Relaxed point defects in PrRu4As12 (Im-3)

Each is one defect in a periodic cell, named by the atoms that it adds and removes. Nearby atoms may have rearranged, and its site needn't be the most stable one. Unless it was free, the lattice is the bulk crystal's, which may come from another functional.

One interstitial H atom (As12HPrRu4), relaxed in r2SCAN with the lattice free:
18
Lattice="4.2852 4.2894 -4.2894 4.2894 4.2852 4.2894 4.2894 -4.2894 -4.2852" pbc="T T T"
As 8.584 1.334 -5.638
As 5.566 -1.279 -4.318
As 5.605 1.316 -4.321
Pr 4.472 4.175 -4.147
As 8.638 1.326 -3.075
As 9.927 4.346 -3.054
As 7.332 4.35 -3.014
Ru 6.444 -2.098 -2.178
Ru 10.746 2.207 -2.175
Ru 6.481 2.167 -2.139
As 5.544 0.01 -1.298
As 2.982 0.064 -1.306
As 4.298 3.043 -1.288
H 7.397 1.251 -1.223
As 7.322 3.104 0.018
As 7.313 5.666 -0.036
As 4.302 3.082 1.308
Ru 6.441 2.203 2.126
